Relaxed structures from a DFT study of these cases:
- the reaction Zr* + 4 F* + CH4(g) → ZrF3(CH3)(g) + HF(g) at the added Zr atom (originally bonded to 6 F) on β-ZrF4(100) with one added ZrF4 unit
- the reaction Zr* + 4 F* → ZrF4(g) at the added Zr atom (originally bonded to 6 F) on β-ZrF4(100) with one added ZrF4 unit
- the reaction Zr(CH3)* + 3 F* → ZrF3(CH3)(g) at the added Zr atom (originally bonded to 6 F) on β-ZrF4(100) with one added ZrF4 unit
- the reaction Zr* + F* + CH4(g) → Zr(CH3)* + HF(g) at the added Zr atom (originally bonded to 6 F) on β-ZrF4(100) with one added ZrF4 unit
- the etch reaction ZrF4(s) + CH4(g) → ZrF3(CH3)(g) + HF(g) of bulk ZrF4 (C2/c)
- the added Zr atom (originally bonded to 6 F) carrying 1 CH3 (the surface has 1 F fewer) on β-ZrF4(100) with one added ZrF4 unit
- the reaction Zr* + 4 F* + Al(CH3)3(g) → ZrF3(CH3)(g) + AlF(CH3)2(g) at the added Zr atom (originally bonded to 6 F) on β-ZrF4(100) with one added ZrF4 unit
- the reaction Zr* + F* + Al(CH3)3(g) → Zr(CH3)* + AlF(CH3)2(g) at the added Zr atom (originally bonded to 6 F) on β-ZrF4(100) with one added ZrF4 unit

They can include metastable forms and reference structures, such as a clean host or a free molecule. Learned potentials proposed many of the starting structures, and made any amorphous part.

A slab (1 C, 131 F, 3 H and 33 Zr atoms), relaxed in r2SCAN+rVV10 with the first 54 atoms held:
168
Lattice="12.5928 0 0 3.1541 12.1914 0 0 0 35" pbc="T T F"
F 8.293 0.229 6.013
F 3.203 1.425 6
F 3.574 6.325 6.014
F 11.076 7.521 6
F 10.513 4.226 6.604
F 6.764 6.041 6.618
F 5.794 10.322 6.604
F 14.638 12.137 6.617
F 1.495 4.386 6.896
F 9.369 10.482 6.896
F 5.878 0.895 7.079
F 13.751 6.991 7.079
F 4.005 3.724 7.285
F 11.879 9.819 7.285
Zr 4.113 1.719 7.613
Zr 2.83 5.574 7.57
Zr 11.987 7.815 7.613
Zr 10.704 11.67 7.57
F 10.845 2.102 8.087
F 6.126 8.197 8.088
F 8.74 5.354 8.188
F 4.021 11.45 8.188
F 11.486 5.972 8.32
F 6.767 12.068 8.32
F 4.787 5.819 8.4
F 12.66 11.915 8.4
Zr 11.532 0.152 8.48
Zr 10.416 4.125 8.471
Zr 6.812 6.248 8.48
Zr 5.697 10.221 8.471
F 7.436 0.999 9.049
F 2.662 2.151 9
F 2.717 7.094 9.049
F 10.536 8.247 9.001
F 0.376 1.393 9.327
F 5.309 2.244 9.284
F 8.855 3.015 9.265
F 12.305 3.808 9.312
F 6.688 4.335 9.289
F 8.249 7.488 9.327
F 13.182 8.34 9.285
F 4.135 9.111 9.265
F 7.586 9.904 9.312
F 14.561 10.431 9.289
F 2.225 4.56 9.396
F 10.1 10.656 9.396
F 10.72 0.757 10.428
Zr 7.088 2.545 10.386
Zr 1.327 2.974 10.4
F 10.132 5.055 10.414
F 6.001 6.853 10.428
Zr 2.369 8.641 10.386
Zr 9.201 9.069 10.4
F 5.413 11.15 10.414
F 14.058 7.053 11.424
F 11.02 9.421 11.411
F 6.193 0.98 11.457
F 1.846 1.197 11.455
F 8.64 1.627 11.485
F 3.097 3.367 11.493
F 5.618 3.499 11.548
F 8.035 4.033 11.465
F 9.706 7.298 11.451
F 3.925 7.738 11.508
F 3.322 10.141 11.472
F 8.666 10.727 11.547
F 12.289 2.458 11.564
F 13.411 4.638 11.556
F 7.549 8.553 11.555
F 13.519 9.578 11.575
F 12.232 0.102 12.345
Zr 9.381 5.384 12.335
F 7.485 6.173 12.322
Zr 4.672 11.489 12.348
Zr 10.608 1.468 12.365
F 10.299 3.484 12.366
Zr 5.892 7.56 12.372
F 5.583 9.597 12.418
F 5.087 5.701 12.816
F 11.388 5.681 12.779
F 6.679 11.808 12.773
F 13.011 11.781 12.776
F 10.598 11.341 12.944
Zr 12.145 9.929 13.117
F 4.634 1.793 13.19
Zr 4.304 3.806 13.173
F 2.684 5.183 13.22
Zr 13.394 5.995 13.17
F 12.44 7.892 13.182
Zr 8.697 12.091 13.176
F 2.218 7.461 13.82
F 9.357 6.734 13.939
F 10.437 9.04 13.872
F 1.496 0.612 13.991
F 9.284 1.799 13.969
F 2.622 2.795 13.974
F 6.275 3.614 14.039
F 13.054 4.03 14.035
F 8.66 4.333 14.016
F 4.638 7.949 14.038
F 7.136 7.916 14.046
F 6.912 1.195 14.091
F 11.796 1.85 14.08
F 8.368 10.215 14.064
F 3.86 10.409 14.055
F 13.96 9.764 14.169
F 11.837 10.892 15.049
Zr 0.976 2.313 15.129
F 4.195 4.433 15.125
F 12.882 6.268 15.113
Zr 8.893 8.393 15.108
Zr 3.052 8.8 15.101
F 4.867 0.229 15.154
Zr 7.852 2.753 15.159
F 10.739 7.62 15.838
F 9.641 3.156 16.121
F 3.541 6.912 16.064
F 0.185 0.696 16.224
F 2.641 1.421 16.234
F 1.928 3.819 16.221
F 14.066 8.192 16.236
F 7.327 9.172 16.243
F 8.287 0.957 16.274
F 6.108 2.29 16.305
F 9.72 9.928 16.31
F 7.495 4.357 16.443
F 8.346 6.903 16.431
F 4.639 9.184 16.435
F 15.054 10.421 16.43
F 12.178 3.088 16.494
Zr 3.364 5.107 17.045
F 12.178 9.409 17.02
Zr 11.199 11.194 16.993
Zr 4.535 1.178 17.062
F 5.433 5.469 17.126
Zr 12.403 7.243 17.131
F 6.851 11.462 17.248
F 11.484 5.424 17.301
F 14.085 5.922 17.366
F 9.448 12.181 17.449
F 4.05 3.163 17.469
F 13.089 11.773 17.651
Zr 6.044 9.688 17.893
Zr 15.164 11.831 17.891
Zr 10.713 3.507 17.98
Zr 7.308 5.812 17.976
F 6.206 7.612 17.967
F 4.513 11.264 17.999
F 9.19 4.941 18.24
F 10.659 7.756 18.286
F 11.748 1.54 18.454
F 9.316 2.359 18.612
F 13.09 7.705 18.838
F 7.855 9.622 18.835
F 10.754 10.391 18.834
F 4.406 1.074 18.937
F 3.521 5.366 18.899
F 8.275 7.139 19.295
F 6.698 4.789 19.423
F 11.588 3.996 19.582
F 5.289 9.432 19.6
F 14.945 10.996 19.557
Zr 9.608 8.743 19.755
H 10.624 6.379 20.863
F 9.343 10.033 21.113
C 10.407 7.375 21.255
H 11.354 7.844 21.563
H 9.776 7.29 22.143

A slab (1 C, 131 F, 3 H and 33 Zr atoms), relaxed in r2SCAN+rVV10 with the first 54 atoms held:
168
Lattice="12.5928 0 0 3.1541 12.1914 0 0 0 35" pbc="T T F"
F 8.293 0.229 6.013
F 3.203 1.425 6
F 3.574 6.325 6.014
F 11.076 7.521 6
F 10.513 4.226 6.604
F 6.764 6.041 6.618
F 5.794 10.322 6.604
F 14.638 12.137 6.617
F 1.495 4.386 6.896
F 9.369 10.482 6.896
F 5.878 0.895 7.079
F 13.751 6.991 7.079
F 4.005 3.724 7.285
F 11.879 9.819 7.285
Zr 4.113 1.719 7.613
Zr 2.83 5.574 7.57
Zr 11.987 7.815 7.613
Zr 10.704 11.67 7.57
F 10.845 2.102 8.087
F 6.126 8.197 8.088
F 8.74 5.354 8.188
F 4.021 11.45 8.188
F 11.486 5.972 8.32
F 6.767 12.068 8.32
F 4.787 5.819 8.4
F 12.66 11.915 8.4
Zr 11.532 0.152 8.48
Zr 10.416 4.125 8.471
Zr 6.812 6.248 8.48
Zr 5.697 10.221 8.471
F 7.436 0.999 9.049
F 2.662 2.151 9
F 2.717 7.094 9.049
F 10.536 8.247 9.001
F 0.376 1.393 9.327
F 5.309 2.244 9.284
F 8.855 3.015 9.265
F 12.305 3.808 9.312
F 6.688 4.335 9.289
F 8.249 7.488 9.327
F 13.182 8.34 9.285
F 4.135 9.111 9.265
F 7.586 9.904 9.312
F 14.561 10.431 9.289
F 2.225 4.56 9.396
F 10.1 10.656 9.396
F 10.72 0.757 10.428
Zr 7.088 2.545 10.386
Zr 1.327 2.974 10.4
F 10.132 5.055 10.414
F 6.001 6.853 10.428
Zr 2.369 8.641 10.386
Zr 9.201 9.069 10.4
F 5.413 11.15 10.414
F 6.189 0.939 11.396
F 1.839 1.186 11.438
F 14.025 7.052 11.423
F 11.017 9.472 11.417
F 8.636 1.634 11.498
F 3.079 3.346 11.5
F 8.042 4.041 11.462
F 13.363 4.651 11.522
F 9.71 7.294 11.468
F 3.904 7.725 11.506
F 3.315 10.14 11.477
F 12.293 2.444 11.565
F 5.64 3.485 11.575
F 7.556 8.55 11.55
F 13.506 9.544 11.568
F 8.695 10.716 11.573
F 7.486 6.169 12.335
Zr 4.671 11.49 12.344
F 12.218 0.083 12.371
Zr 10.608 1.457 12.373
F 10.31 3.483 12.369
Zr 9.378 5.38 12.353
Zr 5.89 7.554 12.356
F 5.567 9.572 12.374
F 5.082 5.696 12.766
F 11.381 5.694 12.814
F 6.672 11.774 12.765
F 12.971 11.772 12.766
F 4.557 1.793 13.082
F 2.678 5.171 13.099
Zr 13.402 5.981 13.134
F 10.581 11.351 13.136
Zr 8.685 12.125 13.148
Zr 4.298 3.823 13.188
Zr 12.141 9.911 13.156
F 12.458 7.887 13.281
F 10.316 8.971 13.725
F 2.234 7.382 13.842
F 6.876 1.389 13.854
F 1.526 0.676 13.95
F 9.324 1.784 14.004
F 13.096 4.015 13.994
F 8.65 4.251 14.021
F 9.314 6.677 14.006
F 4.637 7.892 14.032
F 7.124 7.941 14.026
F 14.129 9.785 14.02
F 11.817 1.855 14.065
F 2.683 2.85 14.1
F 8.326 10.286 14.101
F 3.981 10.421 14.076
F 6.156 3.67 14.151
F 4.899 0.353 15.116
Zr 0.975 2.316 15.141
Zr 7.818 2.69 15.147
F 4.079 4.636 15.108
F 12.91 6.185 15.135
Zr 8.856 8.465 15.073
Zr 3.076 8.802 15.055
F 11.929 10.464 15.111
F 10.813 7.689 15.769
F 8.048 0.712 15.973
F 13.891 8.253 16.049
F 0.228 0.65 16.163
F 3.415 6.991 16.197
F 7.293 9.215 16.194
F 2.613 1.49 16.267
F 1.806 3.948 16.319
F 7.489 4.439 16.32
F 9.752 9.854 16.332
F 6.164 2.296 16.392
F 9.459 2.867 16.382
F 12.1 3.029 16.418
F 4.729 9.129 16.367
F 15.199 10.27 16.433
F 8.447 7.008 16.495
F 13.31 11.817 16.831
Zr 12.347 7.221 16.949
F 11.439 5.401 17.043
Zr 4.536 1.167 17.084
Zr 3.316 5.132 17.075
F 5.374 5.467 17.148
Zr 11.239 11.189 17.168
F 6.741 11.509 17.206
F 4.051 3.201 17.383
F 12.263 9.338 17.412
F 9.333 12.108 17.452
F 13.983 6.185 17.618
Zr 15.09 11.815 17.782
Zr 7.313 5.789 17.88
F 6.281 7.579 17.941
Zr 6.038 9.685 17.882
Zr 10.757 3.541 18.011
F 9.229 4.977 18.1
F 4.422 11.225 18.078
F 11.674 1.515 18.397
F 11.076 7.46 18.533
F 8.586 0.003 18.684
F 7.821 9.589 18.757
F 3.434 5.306 18.94
F 10.426 10.084 18.886
F 4.316 1.128 18.951
F 9.531 2.683 19.164
F 12.006 4.147 19.301
F 6.775 4.76 19.35
F 8.374 7.01 19.312
F 14.478 10.829 19.269
F 5.201 9.3 19.533
Zr 9.612 8.53 19.871
H 11.365 6.663 21.05
F 8.765 9.461 21.269
C 10.944 7.623 21.361
H 11.783 8.323 21.496
H 10.462 7.511 22.334

A slab (1 C, 131 F, 3 H and 33 Zr atoms), relaxed in r2SCAN+rVV10 with the first 54 atoms held:
168
Lattice="12.5928 0 0 3.1541 12.1914 0 0 0 35" pbc="T T F"
F 8.293 0.229 6.013
F 3.203 1.425 6
F 3.574 6.325 6.014
F 11.076 7.521 6
F 10.513 4.226 6.604
F 6.764 6.041 6.618
F 5.794 10.322 6.604
F 14.638 12.137 6.617
F 1.495 4.386 6.896
F 9.369 10.482 6.896
F 5.878 0.895 7.079
F 13.751 6.991 7.079
F 4.005 3.724 7.285
F 11.879 9.819 7.285
Zr 4.113 1.719 7.613
Zr 2.83 5.574 7.57
Zr 11.987 7.815 7.613
Zr 10.704 11.67 7.57
F 10.845 2.102 8.087
F 6.126 8.197 8.088
F 8.74 5.354 8.188
F 4.021 11.45 8.188
F 11.486 5.972 8.32
F 6.767 12.068 8.32
F 4.787 5.819 8.4
F 12.66 11.915 8.4
Zr 11.532 0.152 8.48
Zr 10.416 4.125 8.471
Zr 6.812 6.248 8.48
Zr 5.697 10.221 8.471
F 7.436 0.999 9.049
F 2.662 2.151 9
F 2.717 7.094 9.049
F 10.536 8.247 9.001
F 0.376 1.393 9.327
F 5.309 2.244 9.284
F 8.855 3.015 9.265
F 12.305 3.808 9.312
F 6.688 4.335 9.289
F 8.249 7.488 9.327
F 13.182 8.34 9.285
F 4.135 9.111 9.265
F 7.586 9.904 9.312
F 14.561 10.431 9.289
F 2.225 4.56 9.396
F 10.1 10.656 9.396
F 10.72 0.757 10.428
Zr 7.088 2.545 10.386
Zr 1.327 2.974 10.4
F 10.132 5.055 10.414
F 6.001 6.853 10.428
Zr 2.369 8.641 10.386
Zr 9.201 9.069 10.4
F 5.413 11.15 10.414
F 14.099 7.036 11.429
F 9.703 7.289 11.426
F 6.2 0.977 11.46
F 1.83 1.186 11.455
F 8.639 1.628 11.485
F 3.087 3.344 11.503
F 8.027 4.039 11.47
F 13.397 4.64 11.549
F 3.917 7.745 11.512
F 7.543 8.564 11.537
F 10.976 9.423 11.485
F 3.311 10.152 11.471
F 8.671 10.753 11.521
F 12.286 2.458 11.563
F 5.613 3.488 11.553
F 13.51 9.574 11.564
Zr 9.379 5.387 12.336
F 7.488 6.184 12.338
F 12.219 0.099 12.383
Zr 10.606 1.466 12.369
F 10.288 3.48 12.364
Zr 5.881 7.561 12.36
F 5.562 9.592 12.408
Zr 4.666 11.487 12.359
F 5.088 5.701 12.798
F 11.392 5.664 12.764
F 6.674 11.793 12.781
F 12.991 11.774 12.761
Zr 13.399 5.99 13.144
F 12.468 7.872 13.092
F 10.581 11.288 13.05
F 4.619 1.793 13.203
Zr 4.31 3.812 13.19
F 2.692 5.181 13.163
Zr 12.168 9.916 13.158
Zr 8.696 12.088 13.165
F 9.401 6.794 13.89
F 1.502 0.629 13.992
F 6.917 1.224 14.039
F 9.299 1.79 13.974
F 2.622 2.828 14.012
F 6.276 3.645 14.043
F 8.671 4.351 14.04
F 2.184 7.372 13.96
F 4.604 7.923 14.05
F 7.089 7.981 13.993
F 8.396 10.143 13.972
F 11.819 1.896 14.075
F 13.075 4.091 14.084
F 10.592 8.971 14.089
F 14.008 9.705 14.149
F 3.884 10.394 14.08
F 4.88 0.172 15.128
F 4.187 4.49 15.131
F 12.689 6.353 15.083
Zr 8.822 8.395 15.102
F 11.966 10.886 15.091
Zr 0.977 2.318 15.152
Zr 7.849 2.746 15.162
Zr 3.085 8.789 15.162
F 7.993 6.733 16.027
F 9.654 3.122 16.121
F 0.185 0.669 16.213
F 2.621 1.472 16.235
F 6.046 2.271 16.22
F 3.527 6.926 16.171
F 10.437 7.533 16.172
F 9.687 10.024 16.186
F 8.248 0.952 16.266
F 1.903 3.924 16.26
F 14.041 8.194 16.31
F 7.345 9.152 16.28
F 15.064 10.412 16.408
F 12.205 3.034 16.529
F 7.476 4.246 16.54
F 4.664 9.189 16.499
Zr 4.522 1.158 17.048
Zr 12.321 7.16 17.014
F 12.065 9.28 17.023
Zr 11.161 11.173 16.995
Zr 3.388 5.108 17.11
F 11.422 5.338 17.138
F 5.43 5.473 17.225
F 6.795 11.478 17.162
F 6.272 0.034 17.445
F 4.055 3.167 17.464
F 13.987 6.05 17.54
F 13.079 11.703 17.619
Zr 7.432 5.891 17.908
Zr 15.172 11.791 17.899
Zr 10.714 3.447 17.992
Zr 6.128 9.706 18.006
F 6.264 7.644 18.071
F 4.517 11.284 18.07
F 9.207 4.853 18.27
F 8.765 7.357 18.442
F 11.76 1.481 18.492
F 9.342 2.272 18.63
F 10.593 10.362 18.723
F 11.532 7.463 18.763
F 7.933 9.754 18.833
F 4.349 1.066 18.917
F 3.424 5.315 18.969
F 11.713 3.995 19.492
F 14.868 10.794 19.462
F 6.838 5.265 19.572
F 5.314 9.476 19.684
Zr 9.71 8.682 20.092
H 12.507 9.191 20.424
F 9.586 6.983 20.913
C 11.618 9.271 21.053
F 8.688 9.626 21.362
H 11.526 10.308 21.39
H 11.765 8.642 21.937

A slab (1 C, 131 F, 3 H and 33 Zr atoms), relaxed in r2SCAN+rVV10 with the first 54 atoms held:
168
Lattice="12.5928 0 0 3.1541 12.1914 0 0 0 35" pbc="T T F"
F 8.293 0.229 6.013
F 3.203 1.425 6
F 3.574 6.325 6.014
F 11.076 7.521 6
F 10.513 4.226 6.604
F 6.764 6.041 6.618
F 5.794 10.322 6.604
F 14.638 12.137 6.617
F 1.495 4.386 6.896
F 9.369 10.482 6.896
F 5.878 0.895 7.079
F 13.751 6.991 7.079
F 4.005 3.724 7.285
F 11.879 9.819 7.285
Zr 4.113 1.719 7.613
Zr 2.83 5.574 7.57
Zr 11.987 7.815 7.613
Zr 10.704 11.67 7.57
F 10.845 2.102 8.087
F 6.126 8.197 8.088
F 8.74 5.354 8.188
F 4.021 11.45 8.188
F 11.486 5.972 8.32
F 6.767 12.068 8.32
F 4.787 5.819 8.4
F 12.66 11.915 8.4
Zr 11.532 0.152 8.48
Zr 10.416 4.125 8.471
Zr 6.812 6.248 8.48
Zr 5.697 10.221 8.471
F 7.436 0.999 9.049
F 2.662 2.151 9
F 2.717 7.094 9.049
F 10.536 8.247 9.001
F 0.376 1.393 9.327
F 5.309 2.244 9.284
F 8.855 3.015 9.265
F 12.305 3.808 9.312
F 6.688 4.335 9.289
F 8.249 7.488 9.327
F 13.182 8.34 9.285
F 4.135 9.111 9.265
F 7.586 9.904 9.312
F 14.561 10.431 9.289
F 2.225 4.56 9.396
F 10.1 10.656 9.396
F 10.72 0.757 10.428
Zr 7.088 2.545 10.386
Zr 1.327 2.974 10.4
F 10.132 5.055 10.414
F 6.001 6.853 10.428
Zr 2.369 8.641 10.386
Zr 9.201 9.069 10.4
F 5.413 11.15 10.414
F 14.099 7.037 11.43
F 9.703 7.289 11.426
F 6.199 0.976 11.458
F 1.83 1.186 11.455
F 8.639 1.628 11.485
F 3.086 3.345 11.504
F 8.027 4.038 11.47
F 13.397 4.641 11.549
F 3.917 7.745 11.512
F 7.543 8.564 11.537
F 10.976 9.423 11.486
F 3.311 10.151 11.471
F 8.671 10.753 11.521
F 12.286 2.458 11.563
F 5.613 3.488 11.554
F 13.51 9.574 11.564
Zr 9.378 5.387 12.337
F 7.487 6.183 12.337
F 12.219 0.099 12.381
Zr 10.606 1.466 12.369
F 10.288 3.48 12.365
Zr 5.881 7.561 12.36
F 5.562 9.591 12.408
Zr 4.666 11.487 12.358
F 5.087 5.701 12.798
F 11.392 5.665 12.764
F 6.675 11.793 12.78
F 12.992 11.774 12.762
Zr 13.399 5.99 13.144
F 12.47 7.872 13.095
F 10.582 11.289 13.052
F 4.619 1.794 13.202
Zr 4.311 3.812 13.191
F 2.692 5.18 13.165
Zr 12.168 9.916 13.159
Zr 8.697 12.088 13.164
F 9.401 6.794 13.889
F 1.502 0.629 13.99
F 6.916 1.226 14.036
F 9.298 1.791 13.975
F 2.624 2.828 14.014
F 6.274 3.646 14.045
F 8.67 4.35 14.041
F 2.187 7.371 13.962
F 7.089 7.981 13.992
F 8.395 10.143 13.97
F 11.818 1.894 14.075
F 13.075 4.087 14.082
F 4.605 7.922 14.051
F 10.591 8.971 14.085
F 14.01 9.705 14.148
F 3.884 10.394 14.08
F 4.882 0.173 15.125
F 4.188 4.491 15.135
F 12.692 6.348 15.082
Zr 8.822 8.395 15.101
F 11.967 10.883 15.092
Zr 0.976 2.318 15.15
Zr 7.847 2.746 15.163
Zr 3.085 8.789 15.161
F 7.994 6.73 16.023
F 9.652 3.121 16.122
F 0.183 0.669 16.212
F 2.618 1.471 16.232
F 6.045 2.268 16.22
F 3.529 6.926 16.18
F 10.439 7.534 16.168
F 9.688 10.025 16.184
F 8.246 0.949 16.264
F 1.903 3.923 16.26
F 14.041 8.193 16.306
F 7.348 9.15 16.28
F 15.062 10.411 16.41
F 12.204 3.034 16.528
F 7.474 4.246 16.542
F 4.663 9.192 16.496
Zr 4.518 1.154 17.046
Zr 12.321 7.16 17.013
F 12.066 9.28 17.026
Zr 11.16 11.172 16.996
Zr 3.386 5.104 17.112
F 11.42 5.338 17.135
F 6.791 11.473 17.148
F 5.429 5.466 17.241
F 6.27 0.034 17.447
F 4.055 3.161 17.465
F 13.987 6.051 17.54
F 13.077 11.704 17.621
Zr 7.433 5.894 17.907
Zr 15.171 11.791 17.899
Zr 10.713 3.448 17.991
Zr 6.127 9.707 18.004
F 6.264 7.647 18.065
F 4.516 11.286 18.071
F 9.207 4.857 18.27
F 8.769 7.367 18.428
F 11.758 1.482 18.491
F 9.34 2.276 18.632
F 10.59 10.361 18.724
F 11.535 7.461 18.763
F 7.93 9.759 18.833
F 4.329 1.045 18.913
F 3.412 5.296 18.973
F 11.716 3.997 19.489
F 14.866 10.795 19.462
F 6.856 5.304 19.589
F 5.31 9.475 19.681
Zr 9.702 8.678 20.09
H 12.495 9.202 20.429
F 9.583 6.972 20.9
C 11.606 9.27 21.058
F 8.669 9.603 21.365
H 11.506 10.304 21.404
H 11.758 8.636 21.937

A molecule (1 C, 3 F, 3 H and 1 Zr atoms), relaxed in r2SCAN+rVV10:
8
pbc="F F F"
Zr 1.008 0.052 0.28
F 1.081 1.113 1.856
F 1.579 -1.736 0.589
F 1.93 0.86 -1.175
C -1.115 -0.058 -0.308
H -1.725 -0.502 0.486
H -1.516 0.939 -0.52
H -1.242 -0.668 -1.208
